Relaxed structures: P-6m2 MoP(0001) on Cmcm InPO4(112)

12 cells of MoP(0001) on 2 of InPO4(112), with [2-1-10] along [1-10]; the film is strained by +1.3% and −2.8% in the plane and +0.6% along its normal. The learned potential PET-MAD placed the film on the substrate, for up to three pairs of terminations. DFT then relaxed up to 6 Å on each side of the interface, with the rest of the substrate held and the rest of the film rigid, and the same atoms of each slab alone.

The interface (28 In, 48 Mo, 112 O and 76 P atoms), relaxed in r2SCAN+rVV10:
264
Lattice="-9.5663 0 0 3.6287 -11.1517 0 0 0 44.8" pbc="T T F"
O -5.147 -3.308 6.842
O -0.363 -3.308 6.842
O -6.895 -5.247 6.894
O -2.112 -5.247 6.894
O -2.489 -8.832 7.447
O 2.294 -8.832 7.447
O -5.228 -0.039 7.482
O -0.445 -0.039 7.482
P -6.338 -3.95 7.576
P -1.555 -3.95 7.576
O -7.332 -2.8 7.752
O -2.549 -2.8 7.752
In -4.27 -1.773 7.981
In 0.513 -1.773 7.981
In -6.694 -6.964 8.053
In -1.911 -6.964 8.053
P -2.344 -10.122 8.321
P 2.439 -10.122 8.321
O -3.726 -10.692 8.706
O 1.057 -10.692 8.706
O -4.808 -7.275 8.888
O -0.025 -7.275 8.888
O -5.812 -4.461 8.929
O -1.029 -4.461 8.929
O -6.387 -9.691 9.591
O -1.604 -9.691 9.591
O -2.74 -6.623 9.993
O 2.043 -6.623 9.993
O -9.086 -1.322 10.093
O -4.303 -1.322 10.093
P -4.233 -7.034 10.288
P 0.55 -7.034 10.288
O -8.254 -3.622 10.369
O -3.471 -3.622 10.369
In -4.735 -10.408 10.591
In 0.048 -10.408 10.591
In -6.583 -4.807 10.796
In -1.8 -4.807 10.796
O -4.847 -5.942 11.127
O -0.064 -5.942 11.127
P -4.173 -2.518 11.115
P 0.61 -2.518 11.115
O -4.25 -8.32 11.158
O 0.533 -8.32 11.158
O -5.618 -2.959 11.489
O -0.835 -2.959 11.489
O -3.089 -10.986 11.711
O 1.695 -10.986 11.711
O -8.293 -2.02 12.378
O -3.51 -2.02 12.378
O -5.754 -10.097 12.669
O -0.971 -10.097 12.669
O -7.178 -4.729 12.828
O -2.395 -4.729 12.828
P -2.434 -10.534 13.004
P 2.349 -10.534 13.004
O -6.479 -7.103 13.021
O -1.695 -7.103 13.021
In -4.783 -8.252 13.391
In 0 -8.252 13.391
In -6.598 -2.676 13.391
In -1.814 -2.676 13.391
O -3.088 -9.402 13.761
O 1.695 -9.402 13.761
P -7.132 -5.97 13.779
P -2.349 -5.97 13.779
O -6.017 -0.623 13.954
O -1.234 -0.623 13.954
O -3.813 -6.407 14.114
O 0.971 -6.407 14.114
O -4.902 -3.332 14.405
O -0.119 -3.332 14.405
O -6.479 -5.533 15.07
O -1.695 -5.533 15.07
O -7.568 -2.458 15.361
O -2.785 -2.458 15.361
O -5.363 -8.242 15.52
O -0.58 -8.242 15.52
O -4.664 -10.616 15.713
O 0.119 -10.616 15.713
P -4.249 -2.895 15.696
P 0.534 -2.895 15.696
In -4.783 -6.189 16.083
In 0 -6.189 16.083
In -6.598 -0.613 16.083
In -1.814 -0.613 16.083
P -5.318 -9.483 16.471
P -0.535 -9.483 16.471
O -4.902 -1.763 16.453
O -0.119 -1.763 16.453
O -4.203 -4.136 16.647
O 0.58 -4.136 16.647
O -1.998 -9.92 16.806
O 2.785 -9.92 16.806
O -3.088 -6.845 17.097
O 1.695 -6.845 17.097
O -4.664 -9.046 17.762
O 0.119 -9.046 17.762
O -5.754 -5.971 18.053
O -0.971 -5.971 18.053
O -7.178 -0.603 18.212
O -2.395 -0.603 18.212
P -7.217 -6.408 18.388
P -2.434 -6.408 18.388
O -6.479 -2.977 18.405
O -1.695 -2.977 18.405
In -2.969 -9.702 18.775
In 1.814 -9.702 18.775
In -4.783 -4.126 18.775
In 0 -4.126 18.775
O -3.088 -5.275 19.145
O 1.695 -5.275 19.145
P -7.132 -1.844 19.163
P -2.349 -1.844 19.163
O -2.389 -7.649 19.339
O 2.395 -7.649 19.339
O -8.596 -2.281 19.498
O -3.813 -2.281 19.498
O -6.057 -10.358 19.789
O -1.273 -10.358 19.789
O -6.5 -1.434 20.479
O -1.726 -1.399 20.468
O -3.977 -9.421 20.726
O 0.821 -9.449 20.727
O -0.632 -3.995 20.878
O 0.02 -6.38 20.978
O -5.366 -4.076 21.012
P -5.44 -9.858 21.097
P -0.632 -9.918 21.099
O -4.741 -6.449 21.13
In -2.974 -7.547 21.364
In 1.774 -7.495 21.355
In 0.057 -1.903 21.427
In -4.736 -2.012 21.47
O -1.318 -8.77 21.805
O -6.126 -8.704 21.793
P -0.62 -5.269 21.788
P -5.372 -5.342 21.96
O -5.391 -11.052 22.112
O -4.205 -0.004 22.076
O -2.067 -5.73 22.176
O -6.846 -5.764 22.31
O -3.126 -2.806 22.596
O -8 -2.516 22.74
O 0.04 -4.84 23.08
O 0.881 -7.638 23.262
O -4.696 -5.018 23.285
O -0.97 -1.744 23.307
O -3.515 -7.755 23.398
O 1.746 -10.019 23.507
O -5.689 -1.954 23.454
O -2.813 -10.193 23.59
P -2.276 -2.413 23.768
P -7.105 -2.381 23.924
P -3.441 -9.009 24.241
P 1.069 -8.852 24.164
In -2.936 -5.646 24.292
In 3.323 -11.088 24.402
In 1.435 -5.606 24.371
In -4.85 -0.18 24.449
O -7.026 -3.719 24.697
O -1.944 -3.633 24.655
O -2.975 -1.371 24.693
O -4.838 -9.338 24.825
O -0.288 -9.289 24.757
O -7.52 -1.323 25.015
O 1.943 -8.277 25.333
O -2.683 -8.608 25.614
Mo -0.877 -9.493 26.824
Mo 0.879 -6.901 26.835
Mo -2.682 -6.773 26.819
Mo -7.386 -3.913 26.85
Mo -1.246 -3.922 26.757
Mo -2.842 -1.275 26.831
Mo -8.968 -1.209 26.798
Mo -4.206 -9.462 26.934
Mo -4.28 -3.972 26.913
Mo -6.168 -1.208 26.856
Mo 2.356 -9.444 27.012
Mo -5.798 -6.848 26.95
P -0.933 -5.835 28.124
P 0.446 -3.088 28.212
P -4.43 -0.256 28.245
P -7.347 -5.76 28.324
P -4.21 -5.819 28.315
P -5.861 -3.016 28.344
P -2.702 -3.036 28.324
P -1.198 -0.316 28.264
P 0.671 -8.67 28.406
P -2.479 -8.631 28.407
P -7.611 -0.188 28.363
P -5.685 -8.594 28.485
Mo -1.091 -3.996 29.948
Mo -4.067 -9.562 30.028
Mo -0.88 -9.587 29.995
Mo 2.298 -9.582 30.033
Mo 0.603 -6.752 29.967
Mo -5.774 -6.74 30.02
Mo -2.566 -6.744 29.965
Mo -7.484 -3.966 29.983
Mo -4.278 -3.983 29.994
Mo -5.994 -1.181 29.986
Mo -2.809 -1.196 29.979
Mo 0.39 -1.219 29.967
P -5.69 -8.616 31.602
P -2.482 -8.605 31.584
P 0.697 -8.613 31.583
P -7.395 -5.826 31.578
P -4.183 -5.83 31.582
P -1.003 -5.829 31.553
P 0.467 -3.053 31.565
P -5.898 -3.045 31.578
P -2.696 -3.048 31.571
P -7.61 -0.274 31.584
P -4.41 -0.272 31.578
P -1.221 -0.279 31.573
Mo -4.071 -9.557 33.18
Mo -0.882 -9.557 33.18
Mo 2.307 -9.557 33.18
Mo -5.775 -6.769 33.18
Mo -2.586 -6.769 33.18
Mo 0.602 -6.769 33.18
Mo -7.48 -3.981 33.18
Mo -4.291 -3.981 33.18
Mo -1.102 -3.981 33.18
Mo -5.995 -1.193 33.18
Mo -2.806 -1.193 33.18
Mo 0.382 -1.193 33.18
P -5.689 -8.623 34.785
P -2.5 -8.623 34.785
P 0.689 -8.623 34.785
P -7.393 -5.835 34.785
P -4.204 -5.835 34.785
P -1.016 -5.835 34.785
P -5.909 -3.047 34.785
P -2.72 -3.047 34.785
P 0.469 -3.047 34.785
P -7.613 -0.259 34.785
P -4.424 -0.259 34.785
P -1.236 -0.259 34.785
Mo -4.073 -9.556 36.373
Mo -0.884 -9.556 36.373
Mo 2.305 -9.556 36.373
Mo -5.777 -6.769 36.373
Mo -2.588 -6.769 36.373
Mo 0.6 -6.769 36.373
Mo -7.482 -3.981 36.373
Mo -4.293 -3.981 36.373
Mo -1.104 -3.981 36.373
Mo -5.997 -1.193 36.373
Mo -2.808 -1.193 36.373
Mo 0.38 -1.193 36.373
P -5.686 -8.625 37.979
P -2.497 -8.625 37.979
P 0.692 -8.625 37.979
P -7.39 -5.837 37.979
P -4.202 -5.837 37.979
P -1.013 -5.837 37.979
P -5.906 -3.049 37.979
P -2.717 -3.049 37.979
P 0.472 -3.049 37.979
P -7.61 -0.261 37.979
P -4.421 -0.261 37.979
P -1.233 -0.261 37.979

The strained slab of P-6m2 MoP(0001) alone (48 Mo and 48 P atoms), relaxed in r2SCAN+rVV10:
96
Lattice="-9.5663 0 0 3.6287 -11.1517 0 0 0 25.6" pbc="T T F"
Mo -4.102 -9.548 7.275
Mo -0.913 -9.548 7.275
Mo 2.276 -9.549 7.275
Mo -5.806 -6.76 7.275
Mo -2.617 -6.761 7.275
Mo 0.571 -6.761 7.275
Mo -7.511 -3.972 7.275
Mo -4.322 -3.973 7.275
Mo -1.133 -3.973 7.275
Mo -6.026 -1.185 7.275
Mo -2.837 -1.184 7.275
Mo 0.351 -1.185 7.275
P -5.696 -8.608 8.68
P -2.507 -8.608 8.68
P 0.682 -8.608 8.68
P -7.4 -5.82 8.68
P -4.212 -5.82 8.68
P -1.023 -5.82 8.68
P -5.916 -3.032 8.68
P -2.727 -3.032 8.68
P 0.462 -3.032 8.68
P -7.62 -0.244 8.68
P -4.432 -0.244 8.68
P -1.243 -0.244 8.68
Mo -4.09 -9.546 10.363
Mo -0.901 -9.546 10.364
Mo 2.287 -9.546 10.363
Mo -5.795 -6.758 10.363
Mo -2.606 -6.758 10.364
Mo 0.583 -6.758 10.363
Mo -7.499 -3.97 10.363
Mo -4.31 -3.97 10.363
Mo -1.121 -3.97 10.363
Mo -6.014 -1.182 10.363
Mo -2.826 -1.183 10.363
Mo 0.363 -1.183 10.364
P -5.702 -8.613 11.95
P -2.513 -8.613 11.95
P 0.676 -8.613 11.95
P -7.406 -5.825 11.95
P -4.218 -5.825 11.95
P -1.029 -5.825 11.95
P -5.922 -3.037 11.95
P -2.733 -3.037 11.95
P 0.456 -3.038 11.95
P -7.626 -0.249 11.95
P -4.438 -0.249 11.95
P -1.249 -0.249 11.95
Mo -4.092 -9.549 13.556
Mo -0.903 -9.549 13.556
Mo 2.286 -9.549 13.556
Mo -5.796 -6.761 13.556
Mo -2.607 -6.761 13.556
Mo 0.581 -6.761 13.556
Mo -7.501 -3.973 13.556
Mo -4.312 -3.973 13.556
Mo -1.123 -3.973 13.556
Mo -6.016 -1.185 13.556
Mo -2.827 -1.185 13.556
Mo 0.361 -1.185 13.556
P -5.71 -8.615 15.161
P -2.521 -8.615 15.161
P 0.668 -8.615 15.161
P -7.414 -5.827 15.161
P -4.225 -5.827 15.161
P -1.037 -5.827 15.161
P -5.93 -3.039 15.161
P -2.741 -3.039 15.161
P 0.448 -3.039 15.161
P -7.634 -0.251 15.161
P -4.445 -0.251 15.161
P -1.257 -0.251 15.161
Mo -4.094 -9.549 16.749
Mo -0.905 -9.549 16.749
Mo 2.284 -9.549 16.749
Mo -5.798 -6.761 16.749
Mo -2.61 -6.761 16.749
Mo 0.579 -6.761 16.749
Mo -7.503 -3.973 16.749
Mo -4.314 -3.973 16.749
Mo -1.125 -3.973 16.749
Mo -6.018 -1.185 16.749
Mo -2.829 -1.185 16.749
Mo 0.359 -1.185 16.749
P -5.707 -8.617 18.355
P -2.518 -8.617 18.355
P 0.671 -8.617 18.355
P -7.411 -5.829 18.355
P -4.223 -5.829 18.355
P -1.034 -5.829 18.355
P -5.927 -3.041 18.355
P -2.738 -3.041 18.355
P 0.451 -3.041 18.355
P -7.631 -0.253 18.355
P -4.442 -0.253 18.355
P -1.254 -0.253 18.355
